Relaxed crystal structures

BaTa2O6 (Cmcm), relaxed in r2SCAN:
{"group": "Cmcm", "cell": {"a": 5.936, "b": 11.333, "c": 7.867}, "sites": [["Ba", "4c", 0, 0.4172, 0.25], ["Ta", "8f", 0, 0.1378, 0.0026], ["O", "8e", 0.2171, 0, 0], ["O", "8d", 0.25, 0.25, 0], ["O", "4c", 0, 0.1481, 0.25], ["O", "4c", 0, 0.8631, 0.25]]}

BaTaWO6 (F-43m), relaxed in r2SCAN:
{"group": "F-43m", "cell": {"a": 7.909}, "sites": [["Ba", "4a", 0, 0, 0], ["Ta", "4c", 0.25, 0.25, 0.25], ["W", "4d", 0.75, 0.75, 0.75], ["O", "24g", 0.5034, 0.25, 0.25]]}

BaTaWO6 (P2/m), no spin, relaxed in r2SCAN:
{"group": "P2/m", "cell": {"a": 6.29, "b": 3.855, "c": 9.823, "beta": 93.34}, "sites": [["Ba", "1f", 0, 0.5, 0.5], ["Ba", "1e", 0.5, 0.5, 0], ["W", "2m", 0.9465, 0, 0.1286], ["Ta", "2m", 0.4382, 0, 0.3379], ["O", "2m", 0.2307, 0, 0.0588], ["O", "2m", 0.6811, 0, 0.4715], ["O", "2m", 0.0994, 0, 0.3026], ["O", "2m", 0.6515, 0, 0.2029], ["O", "2n", 0.924, 0.5, 0.1264], ["O", "2n", 0.4012, 0.5, 0.3118]]}

BaPaTaO6 (F-43m), relaxed in r2SCAN:
{"group": "F-43m", "cell": {"a": 8.336}, "sites": [["Ba", "4a", 0, 0, 0], ["Ta", "4c", 0.25, 0.25, 0.25], ["Pa", "4d", 0.75, 0.75, 0.75], ["O", "24g", 0.4889, 0.25, 0.25]]}

Ba3Hf2Ta2O12 (P-4m2), relaxed in r2SCAN:
{"group": "P-4m2", "cell": {"a": 5.775, "c": 8.211}, "sites": [["Ba", "1b", 0.5, 0.5, 0], ["Ba", "1c", 0.5, 0.5, 0.5], ["Ba", "1d", 0, 0, 0.5], ["Ta", "2g", 0, 0.5, 0.2435], ["Hf", "2g", 0, 0.5, 0.7556], ["O", "2g", 0, 0.5, 0.0073], ["O", "2g", 0, 0.5, 0.4964], ["O", "8l", 0.2496, 0.2612, 0.2564]]}
